Relaxed structures: amorphous SiO2/HfO2 with an oxide layer of 75% Lu and 25% Y

Each slab has the added oxide between SiO2 below and HfO2 above. Learned potentials melted, quenched and relaxed it. DFT then relaxed only its middle, for up to 12 steps.

A slab (Hf24Lu6O108Si24Y2), relaxed in r2SCAN:
164
Lattice="10.5 0 0 0 10.5 0 0 0 29" pbc="T T F"
O 8.34 2.939 5.177
O 9.342 5.638 5.417
O 2.795 9.296 5.607
O 0.24 7.899 5.741
O 4.373 0.968 5.765
O 0.444 3.66 5.775
Si 9.357 4.074 5.863
O 2.63 5.498 5.882
O 7.881 7.636 6.138
O 5.598 9.187 6.188
O 5.832 3.13 6.306
Si 9.432 7.019 6.284
Si 4.148 9.952 6.313
O 2.979 3.093 6.382
Si 1.805 4.212 6.507
O 5.072 6.774 6.475
Si 1.552 8.604 6.48
Si 4.413 2.364 6.614
Si 7.42 2.819 6.585
Si 6.339 7.835 6.752
Si 3.541 6.37 6.93
O 8.438 3.956 7.261
O 2.469 7.542 7.345
O 0.802 9.751 7.344
O 7.462 1.465 7.519
O 9.897 6.681 7.824
O 3.784 10.035 7.905
O 1.189 4.68 7.964
O 4.423 2.023 8.202
O 3.766 5.393 8.205
O 6.7 7.83 8.329
Si 0.62 0.262 8.583
O 9.77 1.144 8.569
O 1.883 1.278 8.583
Si 3.447 0.871 8.767
Si 0.252 5.694 8.825
Si 8.202 1.289 8.973
O 7.568 10.276 9.433
Si 7.44 8.645 9.574
O 9.915 4.75 9.805
Si 4.061 5.396 9.812
O 0.79 6.917 9.842
O 8.988 8.202 9.828
O 0.637 9.741 9.855
O 7.683 2.339 10.055
O 5.673 5.501 10.122
O 3.898 0.678 10.303
O 3.451 3.951 10.343
Si 0.008 8.324 10.327
O 3.331 6.579 10.566
O 6.62 7.971 10.827
Si 6.514 6.366 11.217
Si 9.38 4.936 11.32
O 8.052 5.83 11.28
Si 7.689 2.575 11.674
O 1.392 2.82 11.807
Si 2.84 3.448 11.764
Si 4.121 0.791 11.889
O 9.062 3.431 11.871
O 0.272 8.228 11.92
Lu 1.879 6.534 12.027
O 5.592 0.44 12.435
O 8.116 1.159 12.393
O 3.869 2.323 12.41
O 6.467 3.282 12.369
O 0.006 5.359 12.381
O 3.078 10.202 12.484
O 5.887 6.192 12.703
O 2.998 4.735 12.797
Si 6.998 0.347 13.254
O 3.168 7.587 13.401
O 7.323 9.323 13.495
Y 0.181 3.164 13.55
Lu 5.085 4.319 13.666
Si 2.99 9.165 13.71
Lu 10.028 8.279 13.934
Y 5.869 7.759 14.315
O 1.585 9.387 14.505
O 0.809 6.749 14.61
O 6.9 1.278 14.699
O 8.726 3.579 14.662
O 4.24 9.421 14.742
O 8.303 7.106 14.917
O 0.534 1.79 15.312
O 3.676 3.787 15.28
O 1.121 4.337 15.253
O 4.734 6.015 15.291
O 9.375 9.72 15.325
Si 7.58 2.714 15.398
Hf 2.576 5.97 15.398
O 6.273 3.642 15.608
Lu 9.734 5.511 15.714
O 3.121 0.975 15.897
Lu 5.211 0.209 16.192
O 6.333 8.905 16.162
Hf 2.216 2.758 16.281
Hf 9.862 0.672 16.513
Hf 2.277 9.6 16.45
Hf 8.182 8.331 16.595
O 8.242 2.12 16.784
O 2.562 7.575 16.798
Hf 4.899 4.523 16.999
O 9.905 7.315 17.058
O 2.821 5.111 17.227
O 0.833 10.319 17.474
O 3.903 9.836 17.631
O 9.467 4.78 17.655
O 8.564 10.018 17.667
O 3.981 2.881 17.778
O 1.285 2.735 18.099
O 7.524 7.058 18.178
O 4.953 6.203 18.284
O 6.497 4.218 18.43
Lu 8.402 3.288 18.77
Hf 2.917 6.589 18.772
Hf 9.671 6.511 18.879
O 6.163 10.301 19.019
O 1.044 6.33 19.16
Hf 2.711 3.038 19.382
Hf 6.568 5.961 19.444
Hf 4.318 10.04 19.506
Hf 8.05 10.086 19.555
O 8.762 1.382 19.862
O 3.37 4.845 19.916
O 3.639 8.216 19.902
O 3.498 1.288 19.971
O 8.493 5.09 19.96
O 8.929 8.298 19.953
O 2.115 3.072 21.6
O 7.366 3.072 21.59
O 2.116 6.571 21.602
O 7.367 6.572 21.59
O 2.115 10.074 21.601
O 7.365 10.073 21.591
O 4.64 3.068 21.796
O 9.893 3.069 21.791
O 4.641 6.567 21.794
O 9.894 6.569 21.789
O 4.64 10.068 21.796
O 9.892 10.067 21.792
Hf 3.527 1.318 22.088
Hf 8.78 1.318 22.076
Hf 3.527 4.817 22.087
Hf 8.78 4.818 22.075
Hf 3.529 8.317 22.086
Hf 8.78 8.318 22.075
Hf 0.862 3.067 23.183
Hf 6.117 3.067 23.177
Hf 0.862 6.567 23.183
Hf 6.116 6.567 23.177
Hf 0.863 10.067 23.184
Hf 6.117 10.066 23.178
O 7.41 1.32 23.548
O 7.409 4.82 23.546
O 7.409 8.319 23.545
O 2.157 1.321 23.56
O 4.97 1.317 23.609
O 10.216 1.318 23.604
O 2.157 4.818 23.559
O 4.969 4.817 23.608
O 10.215 4.819 23.605
O 2.157 8.32 23.557
O 4.969 8.317 23.608
O 10.215 8.316 23.605

A slab (Hf24Lu6O108Si24Y2), relaxed in r2SCAN:
164
Lattice="10.5 0 0 0 10.5 0 0 0 29" pbc="T T F"
O 6.88 1.986 5.185
O 9.453 3.037 5.174
O 0.9 5.006 5.278
O 8.8 5.603 5.399
O 7.811 8.13 5.42
O 8.746 0.333 5.558
O 3.539 5.602 5.576
O 6.226 5.941 5.678
O 4.389 0.881 5.837
Si 8.409 1.913 5.761
Si 9.922 4.499 5.794
O 1.839 7.519 5.788
O 4.967 3.49 5.883
Si 2.026 5.938 6.042
Si 7.684 6.596 6.021
Si 5.539 1.998 6.107
O 10.185 8.838 6.107
O 2.057 10.131 6.089
Si 4.941 5.082 6.194
Si 8.664 9.329 6.168
Si 1.22 8.806 6.531
Si 3.386 0.126 6.878
O 8.416 2.32 7.332
O 10.035 4.465 7.423
O 1.813 5.718 7.643
O 7.998 6.759 7.636
O 3.985 9.291 7.564
O 5.978 1.661 7.653
O 8.048 9.364 7.688
O 4.933 5.23 7.798
O 3.024 1.074 8.122
O 1.68 3.224 8.22
O 1.264 8.725 8.153
Si 0.859 4.606 8.337
O 5.887 7.891 8.347
Si 7.259 2.281 8.447
Si 7.469 8.053 8.488
Si 4.512 8.521 8.865
Si 2.76 2.367 9.04
O 6.742 3.734 8.963
Si 5.25 4.297 9.064
O 4.175 3.116 9.242
O 9.84 10.352 9.171
O 3.542 7.375 9.474
Si 0.618 9.387 9.47
O 7.978 1.708 9.74
O 0.222 4.87 9.812
O 7.919 7.684 9.995
O 5.089 9.518 10.097
Si 8.905 0.537 10.333
O 1.708 10.209 10.323
O 5.099 5.289 10.361
O 2.057 2.172 10.482
O 0.098 8.288 10.502
O 2.58 5.074 10.585
Si 3.743 6.203 10.565
O 7.733 10.129 10.981
Si 1.058 5.033 11.168
Si 1.294 0.971 11.279
O 10.094 1.095 11.336
Si 6.144 9.736 11.381
Si 7.676 7.326 11.585
O 0.931 6.478 11.891
O 7.337 5.837 12.028
Si 0.059 7.866 12.05
O 6.405 8.252 12.033
O 3.95 6.717 12.056
O 0.71 4.044 12.382
O 9.02 7.737 12.428
O 5.634 0.266 12.472
O 1.725 0.878 12.782
Lu 5.521 5.3 12.86
O 0.95 8.553 13.21
Lu 2.482 6.966 13.596
O 5.332 3.395 13.677
Si 0.714 4.316 14.046
Lu 5.897 1.464 14.19
Y 0.402 1.544 14.295
O 1.895 3.29 14.526
O 0.981 5.807 14.474
O 9.864 3.573 14.58
O 4.198 5.763 14.555
O 9.724 10.176 14.651
Hf 0.972 9.291 15.29
Lu 3.797 3.624 15.373
O 2.638 8.134 15.35
O 1.679 0.498 15.7
O 7.485 1.457 15.722
O 4.722 1.781 15.869
O 7.162 8.891 16.22
Lu 8.695 3.296 16.405
Lu 3.793 6.735 16.414
Hf 8.614 10.297 16.374
O 7.357 4.912 16.6
O 9.908 1.43 16.81
O 2.731 4.933 16.756
O 10.476 9.172 17.049
Y 5.973 1.558 17.685
O 10.355 3.712 17.892
O 5.122 3.694 18.012
O 5.229 6.801 17.997
O 4.879 10.03 17.975
Hf 0.921 1.571 18.127
O 2.552 7.106 18.116
Hf 6.526 8.765 18.074
O 0.102 6.653 18.176
O 7.628 10.413 18.232
Hf 1.427 5.073 18.267
O 7.735 2.872 18.417
Hf 6.622 5.177 18.355
O 2.34 2.925 18.537
O 7.676 7.234 18.707
Hf 1.147 8.502 18.65
O 2.024 10.468 18.662
Hf 3.968 3.495 19.636
Hf 9.235 3.371 19.656
Hf 9.282 6.675 19.701
Hf 3.938 6.886 19.713
Hf 3.849 10.153 19.677
O 8.031 5.02 19.81
O 2.749 5.172 19.782
O 4.776 1.563 19.903
O 0.004 1.739 19.885
O 0.049 4.983 20.146
O 10.375 8.411 20.12
O 2.693 8.506 20.096
O 5.271 8.577 20.088
O 5.249 5.141 20.151
O 4.044 3.307 21.792
O 9.293 3.302 21.784
O 4.044 6.807 21.791
O 9.292 6.805 21.784
O 4.045 10.309 21.791
O 9.294 10.307 21.788
O 1.324 3.308 21.979
O 6.573 3.309 21.985
O 1.323 6.806 21.984
O 6.573 6.81 21.991
O 1.325 10.306 21.982
O 6.574 10.311 21.986
Hf 0.209 1.556 22.265
Hf 5.458 1.56 22.275
Hf 0.211 5.055 22.266
Hf 5.461 5.059 22.276
Hf 0.211 8.556 22.267
Hf 5.462 8.56 22.274
Hf 2.795 3.306 23.375
Hf 8.049 3.306 23.372
Hf 2.797 6.806 23.376
Hf 8.051 6.807 23.375
Hf 2.797 10.306 23.374
Hf 8.048 10.309 23.374
O 9.346 1.557 23.744
O 9.347 5.055 23.741
O 4.095 8.556 23.747
O 9.347 8.552 23.743
O 1.652 1.559 23.791
O 4.094 1.556 23.751
O 6.903 1.56 23.799
O 1.652 5.056 23.796
O 4.095 5.058 23.75
O 6.905 5.057 23.802
O 1.652 8.557 23.797
O 6.905 8.563 23.801

A slab (Hf24Lu6O108Si24Y2), relaxed in r2SCAN:
164
Lattice="10.5 0 0 0 10.5 0 0 0 30" pbc="T T F"
O 8.882 0.385 5.419
O 0.942 1.291 5.512
O 3.593 0.827 5.646
O 0.524 9.231 5.641
O 6.196 0.616 5.731
O 0.556 6.672 5.873
Si 10.387 0.167 5.999
O 7.774 2.646 6.212
O 2.601 3.229 6.154
Si 7.65 1.052 6.265
Si 2.325 1.642 6.255
O 9.667 4.363 6.37
O 2.803 8.039 6.378
Si 1.197 8.036 6.494
Si 4.857 0.524 6.63
O 7.023 5.058 6.635
O 5.389 7.23 6.561
Si 0.125 5.529 6.94
Si 8.195 3.984 6.991
O 4.294 5.002 6.966
Si 5.708 5.776 7.223
Si 4.173 8.086 7.238
O 4.696 9.592 7.331
Si 2.924 4.26 7.369
O 10.269 0.291 7.609
O 1.544 5.079 7.6
O 7.701 0.554 7.817
O 2.305 1.253 7.858
O 4.858 1.587 7.888
O 9.619 6.216 8.034
O 0.794 8.129 8.091
O 8.791 8.791 8.514
Si 8.999 10.402 8.519
O 8.339 3.732 8.588
O 3.883 7.493 8.732
Si 3.509 1.893 8.765
O 3.242 3.494 8.774
O 5.988 5.991 8.81
Si 9.894 7.629 8.77
Lu 5.583 0.003 9.686
Si 5.198 7.122 9.673
O 5.933 8.512 9.93
O 9.047 0.345 10.04
O 3.823 1.073 10.084
Si 8.552 3.993 10.247
O 10.052 7.456 10.328
O 10.161 4.108 10.689
O 8.198 2.575 10.982
O 7.704 5.079 11.02
O 4.648 6.391 10.964
O 6.63 0.667 11.329
Si 8.22 1.021 11.266
Si 10.347 7.539 11.903
O 1.251 8.284 12.12
Si 10.455 4.444 12.263
O 0.075 6.055 12.44
Si 4.29 6.662 12.492
O 8.857 0.483 12.645
O 9.11 8.301 12.625
O 3.827 8.216 12.832
O 3.178 5.674 12.95
O 1.191 3.797 13.125
O 5.582 3.456 13.233
Lu 7.099 4.853 13.171
O 9.263 4.127 13.349
Si 2.267 8.645 13.315
O 2.236 10.268 13.32
O 5.678 6.614 13.369
Si 8.516 9.582 13.467
Y 5.875 1.32 13.572
O 6.899 9.484 13.564
O 3.69 1.821 13.865
Lu 3.317 3.896 13.931
Si 3.107 0.471 14.485
Hf 5.551 8.288 14.61
O 4.495 10.133 14.739
O 2.034 8.114 14.784
O 9.265 9.607 14.891
Hf 0.137 4.48 15.019
O 7.364 1.279 15.128
O 7.265 4.653 15.293
O 10.015 6.147 15.532
O 2.101 4.571 15.622
O 7.039 7.578 15.629
O 2.187 0.726 15.797
O 9.469 3.392 16.248
O 4.528 7.56 16.238
Lu 9.203 7.891 16.239
Y 10.441 0.468 16.356
Si 7.98 4.019 16.536
Si 7.229 1.093 16.701
Lu 2.45 8.4 16.852
O 4.12 3.261 16.977
O 0.38 9.01 17.031
O 6.044 0.114 17.145
O 7.023 2.731 17.169
Hf 2.916 4.844 17.545
Hf 6.078 6.985 17.503
O 8.552 0.743 17.592
Lu 2.912 1.633 17.74
O 7.792 5.047 17.82
O 1.915 6.596 17.874
O 7.829 8.078 17.874
O 1.653 3.433 18.102
O 4.938 5.357 18.113
O 0.792 1.004 18.237
O 3.202 10.013 18.245
Hf 5.644 3.466 18.49
O 5.291 8.19 18.794
O 4.9 1.713 18.929
Hf 5.173 10.141 18.905
O 9.39 3.03 19.312
O 9.781 6.864 19.422
Hf 8.379 8.282 19.718
O 9.81 9.722 19.741
Hf 8.876 1.105 19.761
Hf 8.662 4.945 19.791
O 2.717 4.982 19.824
Hf 1.29 6.516 19.834
Hf 1.316 10.306 19.805
O 2.55 1.534 19.982
Hf 0.938 3.052 19.975
O 7.082 10.201 19.99
O 6.909 3.518 20.051
O 7.2 6.569 20.125
O 2.093 8.394 20.07
O 0.145 4.861 20.455
O 0.12 1.33 20.748
O 4.569 10.169 21.025
O 4.545 3.225 21.23
O 4.525 6.719 21.279
O 7.987 1.458 21.646
O 8.052 4.88 21.736
O 7.945 8.475 21.748
Hf 3.551 1.503 21.787
O 2.085 3.219 21.819
Hf 3.583 4.958 21.788
O 2.079 6.647 21.822
Hf 3.498 8.409 21.779
O 2.155 10.222 21.832
Hf 6.484 3.202 22.082
Hf 6.484 6.706 22.082
Hf 6.484 10.203 22.085
O 5.594 1.453 22.707
O 10.069 3.193 22.738
O 5.596 4.954 22.7
O 10.068 6.699 22.741
O 5.593 8.453 22.709
O 10.068 10.197 22.75
Hf 9.008 4.952 23.442
Hf 9.006 1.451 23.455
Hf 9.006 8.452 23.451
O 2.646 1.449 23.628
O 2.648 4.953 23.627
O 2.65 8.452 23.638
Hf 1.32 3.198 23.675
Hf 1.321 6.7 23.677
Hf 1.321 10.197 23.68
O 7.792 3.201 23.801
O 7.79 6.695 23.797
O 7.789 10.197 23.808
O 0.281 1.452 24.524
O 0.281 4.947 24.515
O 0.28 8.446 24.522

A slab (Hf24Lu6O108Si24Y2), relaxed in r2SCAN:
164
Lattice="10.5 0 0 0 10.5 0 0 0 29" pbc="T T F"
O 8.595 2.858 5.163
O 0.786 3.398 5.339
O 10.207 0.818 5.427
O 5.875 2.416 5.484
O 2.65 5.409 5.501
O 3.262 2.797 5.638
O 3.583 8.041 5.711
O 1.741 9.798 5.703
Si 10.053 2.413 5.765
O 4.184 0.282 5.923
Si 2.167 3.931 6.042
Si 7.246 3.088 6.064
O 9.866 8.601 6.121
Si 4.482 1.883 6.168
Si 0.245 10.005 6.237
O 7.181 4.684 6.347
O 5.073 6.066 6.275
Si 3.532 6.531 6.315
O 7.477 7.368 6.313
Si 3.209 9.513 6.299
Si 6.567 6.095 6.85
Si 8.673 8.107 7.145
O 10.048 2.59 7.375
O 7.49 2.323 7.473
O 2.063 4.099 7.677
O 4.572 2.184 7.758
O 2.935 6.519 7.836
O 0.291 10.341 7.827
O 3.147 9.309 7.901
O 8.343 9.506 7.94
Si 8.811 2.454 8.395
O 8.938 7.068 8.414
O 6.499 6.269 8.471
Si 2.335 5.307 8.748
Si 9.527 10.202 8.837
O 8.991 1.147 9.332
O 8.906 3.774 9.265
Si 4.645 1.903 9.386
O 0.955 5.881 9.382
Si 3.717 9.496 9.388
O 4.664 0.284 9.511
Si 7.699 6.715 9.451
O 4.718 8.331 9.826
O 3.349 4.965 9.983
O 9.998 9.372 10.089
O 3.217 2.254 10.171
O 5.844 2.521 10.254
O 7.151 7.915 10.37
O 2.466 9.411 10.407
O 7.939 5.61 10.61
Si 8.802 4.287 10.762
Si 0.647 6.102 10.946
Si 5.664 7.92 11.058
O 10.331 4.707 11.332
O 10.045 7.189 11.37
Si 3.554 5.64 11.457
O 4.922 6.522 11.479
Si 9.99 8.787 11.563
O 2.058 6.396 11.684
Si 2.912 2.111 11.757
O 8.442 3.185 11.853
Si 2.283 9.606 12.019
O 2.312 0.697 12.218
O 1.76 3.163 12.273
Lu 6.337 2.426 12.355
O 5.901 8.719 12.434
O 0.753 9.226 12.42
O 8.726 9.408 12.365
O 4.199 2.334 12.728
O 3.682 4.966 12.898
O 3.217 8.748 12.948
Hf 10.357 3.328 13.052
O 9.867 1.382 13.197
Si 8.821 0.185 13.389
O 7.243 0.612 13.469
O 6.56 3.918 13.825
O 9.411 4.79 13.995
Y 3.481 7.011 14.168
Hf 6.57 9.139 14.239
Lu 2.924 3.524 14.349
O 0.832 2.983 14.767
O 9.361 10.047 14.772
O 7.484 7.516 15.016
Si 5.765 4.376 15.117
O 2.096 5.443 15.055
O 5.167 5.901 15.056
O 4.945 8.658 15.159
Lu 0.403 1.063 15.401
Hf 8.717 5.803 15.428
O 10.135 7.182 15.448
O 2.308 0.525 15.541
O 4.635 3.38 15.644
O 7.076 10.071 16.183
O 6.947 4.679 16.349
O 2.723 7.713 16.265
Hf 1.203 6.403 16.487
Lu 3.492 9.716 16.481
Y 9.087 8.913 16.603
Lu 5.934 7.033 16.685
O 9.829 5.116 17.006
O 10.021 0.741 17.351
O 4.68 1.069 17.627
O 7.882 7.323 17.624
O 0.451 8.23 17.635
O 5.286 8.808 17.746
Hf 6.473 0.143 17.927
O 4.862 5.177 18.119
O 7.499 1.953 18.338
Hf 6.532 3.856 18.287
O 1.551 5.281 18.261
O 2.807 9.772 18.849
Hf 9.995 4.915 18.969
O 8.088 9.821 18.951
Hf 9.376 1.162 19.106
O 7.933 4.887 19.058
O 2.715 3.081 19.325
Hf 3.279 4.994 19.282
Hf 1.206 8.523 19.326
Hf 3.891 1.543 19.38
O 2.818 7.118 19.546
Hf 4.36 8.447 19.452
O 10.227 3.034 19.637
Lu 7.937 7.721 19.668
O 5.322 3.019 19.783
O 10.294 6.812 19.862
O 5.772 7.058 19.896
O 0.173 10.19 19.905
O 5.291 10.298 19.901
O 4.017 1.468 21.507
O 9.267 1.474 21.501
O 4.013 4.971 21.505
O 9.262 4.973 21.502
O 4.016 8.472 21.508
O 9.265 8.465 21.505
O 1.293 1.466 21.703
O 6.545 1.468 21.694
O 1.291 4.968 21.708
O 6.54 4.968 21.695
O 1.293 8.462 21.706
O 6.542 8.469 21.696
Hf 0.178 3.217 21.989
Hf 5.427 3.217 21.986
Hf 0.176 6.715 21.995
Hf 5.426 6.718 21.985
Hf 0.18 10.215 21.988
Hf 5.426 10.218 21.989
Hf 2.764 1.465 23.093
Hf 8.014 1.468 23.084
Hf 2.765 4.965 23.094
Hf 8.011 4.967 23.086
Hf 2.764 8.464 23.095
Hf 8.011 8.466 23.087
O 1.615 3.216 23.519
O 4.057 3.217 23.459
O 6.864 3.218 23.512
O 9.305 3.22 23.457
O 1.617 6.715 23.526
O 4.06 6.718 23.462
O 6.864 6.718 23.511
O 9.306 6.717 23.466
O 1.615 10.214 23.518
O 4.058 10.22 23.465
O 6.865 10.218 23.513
O 9.306 10.22 23.455

A slab (Hf24Lu6O108Si24Y2), relaxed in r2SCAN:
164
Lattice="10.5 0 0 0 10.5 0 0 0 29" pbc="T T F"
O 2.804 2.815 5.199
O 8.186 3.61 5.18
O 5.684 2.677 5.346
O 4.209 0.537 5.41
O 9.304 6.249 5.437
O 0.268 4.088 5.52
O 7.726 0.898 5.564
O 0.856 7.983 5.622
Si 4.201 2.12 5.772
O 6.186 9.282 5.843
Si 7.235 2.443 5.855
Si 9.264 4.665 5.853
O 3.549 8.567 5.93
O 8.827 8.846 5.863
Si 1.425 3.113 6.091
Si 9.853 7.605 6.173
Si 4.667 9.713 6.231
Si 7.643 9.903 6.256
O 0.707 1.694 6.484
Si 2.077 8.446 6.605
O 1.689 9.894 7.21
O 4.124 2.274 7.378
O 8.797 4.752 7.408
O 7.365 2.613 7.477
O 1.978 3.761 7.476
Si 0.971 0.713 7.767
O 2.145 7.383 7.838
O 10.065 7.369 7.799
O 4.688 10.034 7.819
O 7.71 10.076 7.866
Si 2.926 2.761 8.345
Si 7.881 3.848 8.395
O 10.11 0.345 8.53
Si 6.176 10.025 8.602
O 1.993 1.491 8.775
Si 0.854 7.152 8.802
O 6.709 4.697 9.114
O 6.079 8.683 9.428
O 6.042 0.841 9.556
O 8.753 3.132 9.576
O 3.848 2.711 9.797
O 1.017 5.893 9.799
O 0.439 8.494 9.839
Si 10.392 10.107 9.972
O 8.276 7.323 10.175
Si 4.677 1.268 10.375
O 3.615 0.07 10.508
Si 6.832 7.868 10.594
Si 6.508 5.101 10.717
O 1.013 0.372 10.795
O 5.899 6.586 10.88
O 9.076 10.158 10.889
Si 8.887 3.567 11.133
O 10.437 4.015 11.37
O 8.004 4.905 11.386
Si 0.803 5.374 11.35
O 5.528 4.174 11.502
Si 2.389 0.215 11.645
Lu 9.336 8.16 11.732
O 5.36 1.565 11.816
O 7.094 8.825 11.893
Lu 7.299 0.516 12.071
Lu 3.823 3.31 12.128
O 2.24 4.95 12.063
O 8.4 2.469 12.221
O 0.178 6.534 12.268
O 2.679 1.596 12.409
O 2.237 9.396 12.533
Si 2.305 5.144 13.779
O 9.801 8.491 13.847
O 2.402 6.742 14.045
O 10.32 2.014 14.191
O 3.428 4.048 14.158
O 7.256 10.455 14.216
Lu 8.838 3.465 14.309
O 4.754 9.234 14.288
O 0.839 4.832 14.377
O 8.796 5.712 14.369
Hf 0.242 6.828 14.475
Lu 2.72 8.993 14.466
O 2.118 0.57 15.032
Si 5.951 9.906 15.06
Si 0.725 1.382 15.314
O 7.111 3.387 15.545
Y 8.859 9.331 15.566
Y 3.544 2.238 15.69
O 5.354 0.66 15.96
Si 8.628 5.767 15.994
O 1.282 7.979 16.006
O 10.287 0.329 16.126
O 6.67 8.817 16.117
O 9.503 7.134 16.251
O 1.251 2.544 16.415
O 9.448 4.432 16.449
O 7.182 5.996 16.682
O 4.51 3.512 17.02
Hf 6.32 4.038 17.195
O 3.467 1.304 17.758
Hf 6.007 7.661 17.777
O 4.388 9.011 17.782
O 9.383 2.298 17.95
Hf 0.379 3.748 17.948
O 4.966 5.963 17.868
Hf 0.583 7.707 17.868
O 9.473 9.128 17.865
Hf 5.316 0.469 18.006
Lu 0.192 0.553 18.216
O 10.424 5.78 18.326
O 6.554 2.016 18.394
O 2.286 4.283 18.602
O 1.468 9.453 18.729
O 6.688 9.627 18.732
O 2.285 7.142 18.88
O 7.446 4.329 18.974
O 7.429 7.229 19.124
O 1.216 2.122 19.21
Hf 3.628 5.662 19.306
Hf 3.126 2.432 19.37
Hf 3.252 8.973 19.446
Hf 8.221 2.441 19.475
Hf 8.79 5.748 19.538
Hf 8.394 9.084 19.545
O 4.284 0.41 19.917
O 9.253 0.475 19.914
O 4.449 3.914 20.018
O 9.732 3.912 19.979
O 4.577 7.476 20.002
O 9.788 7.569 20.017
O 3.23 2.204 21.615
O 8.48 2.212 21.618
O 3.235 5.71 21.614
O 8.483 5.709 21.62
O 3.233 9.215 21.619
O 8.484 9.209 21.619
O 0.508 2.21 21.815
O 5.758 2.207 21.812
O 0.511 5.708 21.808
O 5.761 5.71 21.816
O 0.51 9.209 21.817
O 5.763 9.21 21.81
Hf 4.644 0.458 22.103
Hf 9.896 0.459 22.103
Hf 4.648 3.958 22.098
Hf 9.895 3.959 22.103
Hf 4.649 7.46 22.1
Hf 9.897 7.458 22.103
Hf 1.982 2.208 23.202
Hf 7.229 2.208 23.203
Hf 1.983 5.707 23.198
Hf 7.233 5.708 23.206
Hf 1.982 9.209 23.204
Hf 7.232 9.209 23.202
O 0.834 0.459 23.63
O 3.275 0.46 23.578
O 6.083 0.458 23.629
O 8.524 0.461 23.574
O 0.836 3.961 23.628
O 3.277 3.958 23.568
O 6.084 3.958 23.627
O 8.526 3.96 23.578
O 0.836 7.456 23.629
O 3.277 7.46 23.57
O 6.085 7.462 23.631
O 8.527 7.458 23.576

A slab (Hf24Lu6O108Si24Y2), relaxed in r2SCAN:
164
Lattice="10.5 0 0 0 10.5 0 0 0 29" pbc="T T F"
O 7.322 1.73 5.27
O 6.641 9.567 5.35
O 9.236 10.458 5.378
O 7.495 7.1 5.536
O 0.609 8.67 5.495
O 7.77 4.581 5.588
O 1.306 0.767 5.738
Si 7.697 0.242 5.822
O 10.034 6.24 5.801
O 4.83 7.526 5.937
O 2.22 6.694 5.995
Si 0.179 10.134 6.033
Si 6.352 8.117 6.082
O 3.028 2.708 6.209
Si 7.357 3.101 6.176
Si 8.454 5.959 6.178
O 4.219 4.967 6.298
Si 0.727 7.261 6.295
Si 3.73 6.478 6.562
O 5.844 3.1 6.794
Si 1.938 1.7 6.91
Si 4.263 3.494 6.965
O 8.655 2.882 7.105
O 7.672 0.173 7.456
O 0.671 2.4 7.711
O 6.643 8.289 7.664
O 0.143 10.117 7.663
O 8.443 6.073 7.811
O 0.541 7.594 7.896
O 2.887 0.908 7.997
O 3.634 6.554 8.159
Si 9.725 2.888 8.292
Si 7.491 9.409 8.465
O 3.903 3.24 8.557
Si 0.024 8.908 8.744
O 10.012 4.357 8.927
O 8.928 8.84 8.995
Si 8.928 5.468 9.224
Si 2.424 0.381 9.601
O 8.9 2.225 9.586
O 6.254 2.693 9.573
Si 4.179 6.452 9.696
Si 4.877 3.481 9.785
O 1.084 9.645 9.764
O 6.621 9.756 9.757
O 7.789 4.667 10.05
O 5.12 5.105 9.974
O 9.631 6.532 10.185
Si 7.673 3.036 10.324
O 5.016 7.695 10.284
O 1.988 1.776 10.406
O 2.876 6.223 10.6
O 3.321 10.023 10.581
Si 6.201 8.652 10.87
O 7.438 7.609 11.116
O 4.194 3.068 11.204
Si 9.016 7.363 11.423
Si 2.617 2.629 11.675
O 9.97 8.611 11.673
O 1.906 4.109 11.841
O 7.35 2.943 11.888
Lu 1.665 8.88 11.86
Si 2.39 5.66 12.072
O 5.971 9.503 12.203
Lu 5.782 4.482 12.529
O 1.502 6.858 12.608
O 9.094 6.583 12.853
O 2.745 1.818 13.037
O 8.443 0.098 13.112
O 3.713 5.582 13.11
Si 6.988 9.938 13.425
O 0.996 9.702 13.613
O 9.131 4.076 13.772
Lu 8.137 2.166 13.919
O 6.936 5.539 13.94
O 5.498 3.141 13.974
Si 8.597 5.52 14.028
Lu 9.628 8.619 13.981
O 7.442 8.587 14.188
O 6.206 0.531 14.29
O 4.609 7.84 14.283
Lu 4.252 1.269 14.456
Si 3.728 6.543 14.564
O 9.792 1.903 15.295
Y 0.906 0.439 15.361
O 8.904 6.387 15.39
O 4.794 5.644 15.503
Y 6.458 7.255 15.538
O 2.533 6.577 15.612
O 9.842 9.496 15.847
O 3.134 0.018 15.914
O 7.423 2.802 15.883
Hf 5.741 3.899 15.87
O 4.098 2.647 16.039
O 6.982 5.227 17.024
Hf 8.963 2.349 17.085
O 5.172 7.953 17.33
O 7.75 7.951 17.364
O 8.003 0.623 17.526
O 0.06 0.829 17.508
Lu 3.682 6.267 17.519
O 5.29 0.776 17.586
O 9.825 4.266 17.563
Hf 8.846 6.118 17.572
Hf 3.961 9.643 17.57
O 10.263 7.618 17.672
O 4.768 4.211 17.786
Hf 9.189 9.48 17.761
Hf 3.888 2.295 18.015
O 2.648 8.238 18.166
O 2.017 2.858 18.507
O 2.9 0.505 18.667
O 7.465 2.794 18.742
O 2.039 5.748 18.741
Hf 6.633 0.827 19.077
Hf 0.69 4.283 19.1
Hf 6.355 4.501 19.079
Hf 1.07 7.566 19.129
Hf 6.427 7.892 19.088
Hf 1.061 0.984 19.175
O 7.631 6.109 19.259
O 7.696 9.517 19.383
O 5.045 6.19 19.526
O 5.094 9.513 19.514
O 0.087 9.56 19.461
O 5.069 2.483 19.635
O 10.239 2.505 19.647
O 10.185 6.014 19.622
O 0.975 0.803 21.244
O 6.224 0.803 21.233
O 0.973 4.301 21.24
O 6.222 4.306 21.233
O 0.975 7.807 21.239
O 6.223 7.803 21.231
O 3.696 0.807 21.426
O 8.949 0.804 21.433
O 3.692 4.304 21.425
O 8.947 4.306 21.433
O 3.697 7.805 21.433
O 8.945 7.807 21.428
Hf 4.812 2.556 21.712
Hf 10.064 2.555 21.725
Hf 4.81 6.054 21.715
Hf 10.06 6.058 21.718
Hf 4.813 9.556 21.713
Hf 10.065 9.555 21.724
Hf 2.231 0.804 22.824
Hf 7.476 0.803 22.819
Hf 2.226 4.303 22.823
Hf 7.473 4.304 22.819
Hf 2.226 7.804 22.823
Hf 7.473 7.804 22.818
O 0.932 2.556 23.201
O 3.376 2.555 23.242
O 6.18 2.557 23.186
O 8.621 2.554 23.246
O 0.928 6.059 23.191
O 3.371 6.05 23.243
O 6.176 6.055 23.19
O 8.619 6.057 23.242
O 0.934 9.553 23.198
O 3.377 9.558 23.242
O 6.181 9.555 23.187
O 8.622 9.552 23.246
